Relaxed structures from a DFT study of P on Ge's site at the perfect screw dislocation in Ge (Fd-3m)

They can include metastable forms and reference structures, such as a clean host or a free molecule. Learned potentials proposed many of the starting structures, and made any amorphous part.

The defect in the dipole's cell (Ge575P, charge -1), relaxed in r2SCAN:
576
Lattice="21.2816 -19.7002 2.0054 20.7081 19.7002 -2.014 0 0 16.0607" pbc="T T T"
Ge 30.176 10.251 -0.998
Ge 27.847 9.465 -0.752
Ge 13.865 6.906 -0.656
Ge 13.87 9.365 -0.722
Ge 16.188 10.205 -0.582
Ge 23.175 10.287 -0.558
Ge 16.188 12.665 -0.556
Ge 25.49 13.591 -0.603
Ge 18.553 6.138 -0.482
Ge 25.526 6.197 -0.543
Ge 20.867 6.984 -0.468
Ge 20.857 9.443 -0.516
Ge 23.169 12.749 -0.512
Ge 18.503 13.507 -0.474
Ge 25.557 3.742 -0.379
Ge 23.244 2.893 -0.286
Ge 18.584 3.681 -0.332
Ge 18.48 15.966 -0.342
Ge 20.784 16.823 -0.316
Ge 20.721 19.278 -0.064
Ge 14.188 -0.476 0.049
Ge 16.445 0.379 -0.03
Ge 40.818 0.403 -0.009
Ge 5.838 0.477 0.093
Ge 30.077 0.584 0.288
Ge 36.101 3.619 0.346
Ge 25.753 -3.659 0.41
Ge 14.115 -2.941 0.368
Ge 5.714 2.925 0.378
Ge 33.818 2.703 0.499
Ge 28.072 -2.811 0.559
Ge 8.046 3.674 0.63
Ge 11.828 -6.3 0.745
Ge 11.836 -3.879 0.661
Ge 8.046 6.153 0.734
Ge 30.46 -6.964 0.875
Ge 31.364 6.977 0.892
Ge 10.359 9.424 1.012
Ge 31.361 9.434 0.959
Ge 9.473 -6.989 1.087
Ge 10.36 6.956 1.094
Ge 32.774 -6.16 1.227
Ge 12.695 10.198 1.238
Ge 32.778 -3.678 1.326
Ge 29.018 6.272 1.26
Ge 26.677 10.289 1.296
Ge 7.067 -2.772 1.439
Ge 12.752 2.798 1.409
Ge 29 3.834 1.373
Ge 15.049 6.108 1.402
Ge 17.362 9.401 1.443
Ge 24.349 9.474 1.434
Ge 26.677 12.758 1.352
Ge 15.014 13.482 1.438
Ge 22.038 6.168 1.548
Ge 17.37 6.942 1.497
Ge 24.353 7.015 1.469
Ge 19.679 10.244 1.49
Ge 19.67 12.702 1.529
Ge 21.985 13.547 1.52
Ge 4.753 -3.64 1.565
Ge 35.117 -2.95 1.563
Ge 15.07 3.646 1.556
Ge 10.753 -0.571 1.673
Ge 19.756 2.856 1.712
Ge 26.708 2.915 1.652
Ge 22.061 3.708 1.695
Ge 21.952 16.004 1.661
Ge 34.994 -0.509 1.838
Ge 26.632 0.456 1.927
Ge 17.539 -0.454 2.039
Ge 24.374 -0.399 2.007
Ge 2.294 0.44 1.985
Ge 12.969 0.369 1.964
Ge 19.839 0.403 1.988
Ge 37.305 0.372 1.965
Ge 6.971 -0.341 2.124
Ge 20.047 -16.841 2.257
Ge 22.35 -15.983 2.287
Ge 22.238 -3.697 2.305
Ge 17.595 -2.912 2.275
Ge 24.543 -2.843 2.349
Ge 37.26 2.825 2.319
Ge 22.322 -13.524 2.427
Ge 19.957 -7 2.436
Ge 22.27 -6.153 2.448
Ge 15.289 -3.758 2.377
Ge 4.545 3.745 2.391
Ge 17.658 -12.766 2.468
Ge 24.636 -12.682 2.511
Ge 17.652 -10.305 2.521
Ge 24.634 -10.221 2.543
Ge 19.968 -9.459 2.476
Ge 15.303 -6.215 2.519
Ge 15.34 -13.617 2.557
Ge 26.956 -6.916 2.621
Ge 10.626 -2.898 2.607
Ge 32.476 3.622 2.588
Ge 12.988 -9.501 2.731
Ge 26.951 -9.375 2.686
Ge 12.991 -7.051 2.739
Ge 29.308 -3.641 2.691
Ge 29.292 -6.117 2.82
Ge 9.201 3.007 2.764
Ge 32.521 6.097 2.83
Ge 30.101 0.672 2.947
Ge 9.103 0.596 3.048
Ge 30.176 10.267 3.023
Ge 33.98 -7.047 3.231
Ge 8.302 -6.129 3.166
Ge 11.548 6.116 3.173
Ge 8.317 -3.655 3.285
Ge 31.61 -2.852 3.343
P 30.181 3.028 3.275
Ge 11.552 3.644 3.318
Ge 27.833 7.029 3.303
Ge 13.863 9.402 3.299
Ge 27.843 9.488 3.286
Ge 13.871 6.935 3.367
Ge 16.19 10.213 3.433
Ge 25.487 13.577 3.401
Ge 18.544 6.129 3.53
Ge 25.514 6.204 3.477
Ge 20.859 6.976 3.543
Ge 20.853 9.435 3.497
Ge 23.17 10.279 3.456
Ge 16.182 12.671 3.458
Ge 23.167 12.738 3.5
Ge 18.497 13.516 3.543
Ge 36.285 -3.761 3.573
Ge 3.548 -2.838 3.633
Ge 16.261 2.817 3.624
Ge 25.512 3.747 3.628
Ge 38.592 -2.912 3.686
Ge 23.216 2.891 3.73
Ge 18.572 3.669 3.679
Ge 18.473 15.977 3.677
Ge 20.779 16.826 3.704
Ge 38.538 -0.453 3.919
Ge 27.964 -0.3 3.888
Ge 3.382 -0.393 3.983
Ge 21 -0.423 4.028
Ge 16.307 0.37 3.991
Ge 23.281 0.437 4.001
Ge 33.984 0.379 3.962
Ge 40.839 0.402 3.979
Ge 20.697 19.28 3.979
Ge 13.989 -0.492 4.098
Ge 5.639 0.46 4.075
Ge 23.524 -16.806 4.269
Ge 18.866 -16.03 4.299
Ge 18.763 -3.734 4.3
Ge 21.068 -2.878 4.28
Ge 31.761 -0.524 4.312
Ge 21.15 -12.719 4.445
Ge 18.788 -6.192 4.436
Ge 25.752 -3.625 4.424
Ge 14.114 -2.941 4.382
Ge 5.714 2.924 4.393
Ge 36.034 3.642 4.374
Ge 18.834 -13.57 4.453
Ge 25.808 -13.499 4.522
Ge 21.143 -10.257 4.487
Ge 16.475 -9.497 4.543
Ge 23.462 -9.411 4.534
Ge 16.474 -7.036 4.515
Ge 23.457 -6.947 4.483
Ge 28.074 -2.751 4.545
Ge 33.708 2.796 4.521
Ge 14.154 -12.811 4.617
Ge 25.778 -6.097 4.581
Ge 11.782 -3.692 4.637
Ge 28.129 -12.683 4.696
Ge 14.16 -10.349 4.686
Ge 28.13 -10.225 4.71
Ge 11.784 -6.171 4.746
Ge 7.993 3.86 4.686
Ge 8.002 6.281 4.764
Ge 30.465 -6.978 4.895
Ge 31.355 6.955 4.898
Ge 30.458 -9.44 4.967
Ge 10.364 9.432 5.028
Ge 31.35 9.418 4.972
Ge 9.468 -6.969 5.115
Ge 10.356 6.971 5.103
Ge 32.817 -6.276 5.217
Ge 29.04 6.142 5.239
Ge 32.827 -3.85 5.289
Ge 12.691 10.221 5.28
Ge 26.655 10.316 5.312
Ge 7.078 -2.815 5.423
Ge 28.972 3.655 5.364
Ge 15.048 6.091 5.415
Ge 26.661 12.772 5.374
Ge 12.763 2.759 5.455
Ge 17.369 6.934 5.513
Ge 24.34 7.015 5.488
Ge 17.363 9.396 5.456
Ge 24.341 9.474 5.451
Ge 19.681 10.241 5.504
Ge 19.675 12.702 5.539
Ge 15.016 13.486 5.459
Ge 21.992 13.549 5.531
Ge 4.76 -3.662 5.567
Ge 35.114 -2.934 5.577
Ge 15.078 3.623 5.576
Ge 22.028 6.171 5.564
Ge 9.072 0.549 5.691
Ge 19.744 2.857 5.726
Ge 26.648 2.916 5.65
Ge 22.046 3.713 5.712
Ge 21.965 16.01 5.671
Ge 35.187 -0.474 5.889
Ge 26.809 0.476 5.921
Ge 17.532 -0.459 6.005
Ge 6.857 -0.39 5.99
Ge 24.497 -0.394 6.017
Ge 19.814 0.402 5.977
Ge 37.444 0.376 5.987
Ge 12.853 0.323 6.128
Ge 2.29 0.436 6.053
Ge 20.048 -16.844 6.269
Ge 22.353 -15.993 6.299
Ge 22.245 -3.691 6.324
Ge 17.585 -2.913 6.281
Ge 37.254 2.822 6.317
Ge 22.327 -13.533 6.441
Ge 15.283 -3.764 6.396
Ge 24.556 -2.839 6.377
Ge 4.543 3.742 6.402
Ge 17.654 -12.759 6.485
Ge 24.641 -12.688 6.526
Ge 17.649 -10.299 6.537
Ge 19.967 -9.455 6.495
Ge 19.959 -6.996 6.455
Ge 15.3 -6.222 6.526
Ge 22.275 -6.149 6.466
Ge 15.335 -13.601 6.587
Ge 24.633 -10.229 6.557
Ge 26.951 -6.946 6.629
Ge 9.203 2.873 6.632
Ge 12.976 -9.506 6.713
Ge 26.958 -9.413 6.693
Ge 12.98 -7.045 6.702
Ge 29.275 -3.652 6.68
Ge 32.49 3.634 6.675
Ge 29.273 -6.125 6.825
Ge 10.628 -3.027 6.769
Ge 32.519 6.105 6.841
Ge 31.727 -0.602 6.95
Ge 30.168 10.254 7.033
Ge 10.726 -0.617 7.061
Ge 8.282 -6.126 7.192
Ge 31.626 -3.013 7.223
Ge 11.529 6.109 7.181
Ge 33.972 -7.019 7.292
Ge 8.281 -3.659 7.336
Ge 11.513 3.635 7.302
Ge 27.832 7.013 7.259
Ge 13.87 9.367 7.305
Ge 27.838 9.47 7.263
Ge 30.193 2.877 7.381
Ge 13.866 6.907 7.373
Ge 16.189 10.204 7.445
Ge 25.489 13.591 7.429
Ge 18.552 6.137 7.549
Ge 25.514 6.197 7.484
Ge 20.856 9.443 7.516
Ge 23.173 10.287 7.474
Ge 16.189 12.663 7.47
Ge 23.168 12.748 7.519
Ge 36.28 -3.758 7.582
Ge 3.571 -2.842 7.639
Ge 20.865 6.983 7.564
Ge 18.503 13.507 7.555
Ge 38.584 -2.91 7.71
Ge 16.278 2.825 7.652
Ge 23.205 2.89 7.743
Ge 18.582 3.68 7.702
Ge 25.502 3.744 7.656
Ge 18.481 15.966 7.685
Ge 20.786 16.821 7.712
Ge 33.866 0.331 7.845
Ge 38.533 -0.455 7.987
Ge 3.525 -0.393 8.004
Ge 20.974 -0.424 8.018
Ge 27.85 -0.387 8.042
Ge 16.445 0.379 8.002
Ge 23.272 0.434 7.971
Ge 40.815 0.403 8.022
Ge 20.724 19.276 7.963
Ge 14.188 -0.477 8.08
Ge 5.841 0.473 8.123
Ge 23.518 -16.805 8.294
Ge 18.858 -16.024 8.304
Ge 18.754 -3.728 8.312
Ge 21.06 -2.878 8.292
Ge 30.066 0.554 8.324
Ge 25.751 -3.664 8.443
Ge 14.115 -2.941 8.398
Ge 5.718 2.922 8.406
Ge 36.066 3.62 8.398
Ge 18.837 -13.567 8.463
Ge 25.81 -13.5 8.545
Ge 21.151 -12.722 8.455
Ge 21.142 -10.263 8.5
Ge 23.458 -9.42 8.548
Ge 16.465 -7.034 8.531
Ge 23.45 -6.961 8.499
Ge 18.78 -6.188 8.451
Ge 33.75 2.758 8.528
Ge 14.143 -12.781 8.638
Ge 16.472 -9.493 8.561
Ge 25.77 -6.125 8.594
Ge 28.068 -2.816 8.593
Ge 14.144 -10.312 8.7
Ge 11.838 -3.881 8.691
Ge 8.049 3.673 8.66
Ge 28.123 -12.662 8.763
Ge 28.126 -10.208 8.755
Ge 11.827 -6.301 8.774
Ge 8.046 6.152 8.764
Ge 30.461 -6.966 8.903
Ge 31.352 6.969 8.919
Ge 30.462 -9.434 8.983
Ge 10.359 9.422 9.041
Ge 31.357 9.429 8.987
Ge 9.472 -6.988 9.121
Ge 10.36 6.955 9.124
Ge 32.776 -6.163 9.255
Ge 28.976 3.858 9.337
Ge 28.998 6.277 9.257
Ge 12.695 10.196 9.267
Ge 26.676 10.284 9.324
Ge 32.78 -3.683 9.357
Ge 12.753 2.798 9.441
Ge 15.049 6.109 9.433
Ge 26.678 12.754 9.382
Ge 7.067 -2.772 9.471
Ge 17.37 6.941 9.529
Ge 24.354 7.015 9.504
Ge 17.362 9.4 9.473
Ge 24.347 9.474 9.466
Ge 19.678 10.243 9.522
Ge 15.016 13.475 9.463
Ge 4.754 -3.64 9.598
Ge 35.115 -2.942 9.597
Ge 26.7 2.922 9.646
Ge 15.071 3.647 9.589
Ge 22.039 6.168 9.581
Ge 19.67 12.702 9.559
Ge 21.984 13.546 9.55
Ge 10.753 -0.572 9.705
Ge 19.752 2.856 9.75
Ge 22.055 3.708 9.736
Ge 21.952 16.003 9.692
Ge 34.99 -0.497 9.877
Ge 24.373 -0.398 10.036
Ge 2.297 0.438 10.013
Ge 12.969 0.369 9.995
Ge 19.838 0.402 10.022
Ge 37.307 0.372 9.999
Ge 26.63 0.459 9.956
Ge 17.538 -0.455 10.071
Ge 6.971 -0.342 10.157
Ge 20.035 -16.841 10.282
Ge 22.343 -15.985 10.314
Ge 22.235 -3.699 10.335
Ge 17.593 -2.912 10.306
Ge 15.287 -3.758 10.408
Ge 24.54 -2.845 10.38
Ge 37.259 2.822 10.353
Ge 4.546 3.743 10.416
Ge 22.32 -13.526 10.457
Ge 17.655 -12.768 10.498
Ge 24.635 -12.684 10.54
Ge 19.965 -9.461 10.508
Ge 19.954 -7.002 10.466
Ge 15.3 -6.215 10.549
Ge 22.268 -6.156 10.479
Ge 15.335 -13.612 10.59
Ge 17.647 -10.306 10.551
Ge 24.634 -10.224 10.573
Ge 10.624 -2.901 10.634
Ge 26.95 -9.379 10.715
Ge 26.955 -6.921 10.652
Ge 29.312 -3.651 10.725
Ge 32.55 3.634 10.684
Ge 12.984 -9.502 10.761
Ge 12.989 -7.051 10.769
Ge 29.293 -6.124 10.849
Ge 9.201 3.007 10.795
Ge 32.545 6.102 10.845
Ge 30.097 0.603 10.969
Ge 9.102 0.597 11.079
Ge 30.178 10.263 11.053
Ge 8.3 -6.127 11.196
Ge 11.548 6.116 11.204
Ge 33.981 -7.051 11.261
Ge 8.317 -3.655 11.319
Ge 30.201 3.012 11.269
Ge 11.551 3.645 11.349
Ge 27.846 7.019 11.331
Ge 13.862 9.401 11.33
Ge 27.846 9.479 11.313
Ge 31.623 -2.888 11.387
Ge 13.871 6.935 11.397
Ge 25.487 13.572 11.432
Ge 25.524 6.202 11.507
Ge 20.854 9.435 11.529
Ge 16.189 10.212 11.463
Ge 23.171 10.279 11.488
Ge 16.183 12.668 11.487
Ge 23.166 12.739 11.531
Ge 36.291 -3.77 11.597
Ge 18.546 6.13 11.563
Ge 20.863 6.976 11.577
Ge 18.497 13.515 11.573
Ge 38.595 -2.916 11.714
Ge 3.547 -2.839 11.664
Ge 16.262 2.818 11.659
Ge 18.573 3.671 11.717
Ge 25.543 3.746 11.653
Ge 18.474 15.975 11.708
Ge 20.779 16.826 11.733
Ge 23.239 2.894 11.761
Ge 38.547 -0.458 11.947
Ge 27.97 -0.338 11.905
Ge 3.383 -0.394 12.014
Ge 16.307 0.371 12.023
Ge 23.289 0.439 12.034
Ge 33.979 0.363 12.012
Ge 40.846 0.399 12.006
Ge 20.699 19.279 12.01
Ge 13.989 -0.492 12.129
Ge 21.006 -0.421 12.06
Ge 5.638 0.462 12.105
Ge 23.526 -16.808 12.293
Ge 18.866 -16.031 12.328
Ge 18.764 -3.732 12.331
Ge 21.069 -2.877 12.311
Ge 31.758 -0.564 12.328
Ge 14.113 -2.941 12.413
Ge 5.712 2.925 12.423
Ge 36.078 3.638 12.428
Ge 18.833 -13.571 12.482
Ge 21.149 -12.721 12.475
Ge 21.142 -10.26 12.518
Ge 16.476 -7.032 12.545
Ge 23.453 -6.954 12.513
Ge 18.789 -6.19 12.467
Ge 25.744 -3.64 12.452
Ge 25.808 -13.5 12.551
Ge 16.48 -9.492 12.576
Ge 23.46 -9.416 12.564
Ge 25.772 -6.107 12.611
Ge 28.06 -2.774 12.574
Ge 33.767 2.784 12.592
Ge 14.165 -12.793 12.65
Ge 28.129 -12.684 12.726
Ge 14.165 -10.337 12.718
Ge 28.13 -10.227 12.74
Ge 11.78 -3.691 12.667
Ge 7.991 3.861 12.716
Ge 11.782 -6.17 12.776
Ge 8.001 6.281 12.795
Ge 30.466 -6.983 12.925
Ge 31.367 6.946 12.928
Ge 30.458 -9.444 12.997
Ge 31.36 9.412 12.999
Ge 9.467 -6.971 13.143
Ge 10.355 6.97 13.134
Ge 10.363 9.431 13.059
Ge 32.82 -6.294 13.255
Ge 32.836 -3.873 13.331
Ge 29.048 6.152 13.288
Ge 12.691 10.215 13.314
Ge 26.665 10.303 13.347
Ge 7.072 -2.81 13.45
Ge 29.05 3.677 13.423
Ge 15.048 6.092 13.446
Ge 26.663 12.763 13.405
Ge 12.76 2.759 13.486
Ge 17.368 6.937 13.544
Ge 24.351 7.013 13.519
Ge 17.361 9.399 13.488
Ge 24.346 9.472 13.481
Ge 19.68 10.242 13.534
Ge 15.018 13.477 13.49
Ge 4.758 -3.664 13.599
Ge 35.124 -2.96 13.603
Ge 15.075 3.624 13.607
Ge 22.037 6.171 13.596
Ge 19.674 12.703 13.57
Ge 21.991 13.551 13.562
Ge 9.069 0.55 13.722
Ge 26.718 2.927 13.67
Ge 22.069 3.713 13.745
Ge 21.962 16.012 13.703
Ge 19.76 2.859 13.759
Ge 35.209 -0.508 13.909
Ge 26.84 0.479 13.938
Ge 17.535 -0.457 14.036
Ge 6.853 -0.386 14.022
Ge 24.52 -0.387 14.046
Ge 19.819 0.403 14.008
Ge 37.457 0.369 14.015
Ge 2.291 0.437 14.082
Ge 12.851 0.323 14.158
Ge 20.062 -16.847 14.291
Ge 22.362 -15.992 14.323
Ge 17.587 -2.911 14.312
Ge 15.283 -3.762 14.427
Ge 22.249 -3.687 14.354
Ge 24.561 -2.835 14.405
Ge 37.307 2.816 14.351
Ge 4.543 3.744 14.432
Ge 22.329 -13.533 14.47
Ge 17.66 -12.758 14.517
Ge 19.971 -9.453 14.526
Ge 19.962 -6.994 14.485
Ge 22.277 -6.147 14.496
Ge 15.342 -13.601 14.619
Ge 24.643 -12.688 14.555
Ge 17.654 -10.297 14.569
Ge 24.634 -10.23 14.587
Ge 15.301 -6.22 14.557
Ge 12.981 -9.501 14.746
Ge 26.959 -9.413 14.723
Ge 12.98 -7.04 14.732
Ge 26.951 -6.948 14.659
Ge 29.273 -3.656 14.707
Ge 9.2 2.874 14.663
Ge 32.547 3.624 14.735
Ge 10.626 -3.027 14.799
Ge 29.273 -6.128 14.855
Ge 32.533 6.098 14.875
Ge 31.739 -0.606 14.981
Ge 10.723 -0.617 15.091
Ge 8.281 -6.126 15.22
Ge 11.528 6.109 15.211
Ge 33.974 -7.027 15.33
Ge 31.624 -3.017 15.253
Ge 11.51 3.635 15.333
Ge 27.847 7.005 15.309
Ge 8.275 -3.657 15.36
Ge 30.238 2.906 15.465
Ge 36.285 -3.77 15.614
Ge 38.586 -2.913 15.742
Ge 3.567 -2.841 15.669
Ge 16.279 2.826 15.68
Ge 33.895 0.305 15.848
Ge 38.537 -0.46 16.019
Ge 3.522 -0.391 16.036
Ge 20.983 -0.42 16.047
Ge 23.286 0.436 15.998
Ge 27.863 -0.379 16.075
Ge 23.519 -16.804 16.323
Ge 18.894 -16.023 16.332
Ge 18.758 -3.725 16.342
Ge 21.064 -2.874 16.322
Ge 18.844 -13.567 16.495
Ge 21.155 -12.719 16.486
Ge 21.146 -10.26 16.531
Ge 23.453 -6.958 16.529
Ge 18.783 -6.185 16.481
Ge 25.81 -13.498 16.576
Ge 16.477 -9.491 16.592
Ge 23.462 -9.417 16.578
Ge 16.469 -7.031 16.561
Ge 25.773 -6.12 16.624
Ge 14.152 -12.777 16.669
Ge 14.151 -10.309 16.731
Ge 28.123 -12.661 16.793
Ge 28.126 -10.207 16.786
Ge 30.461 -9.432 17.014
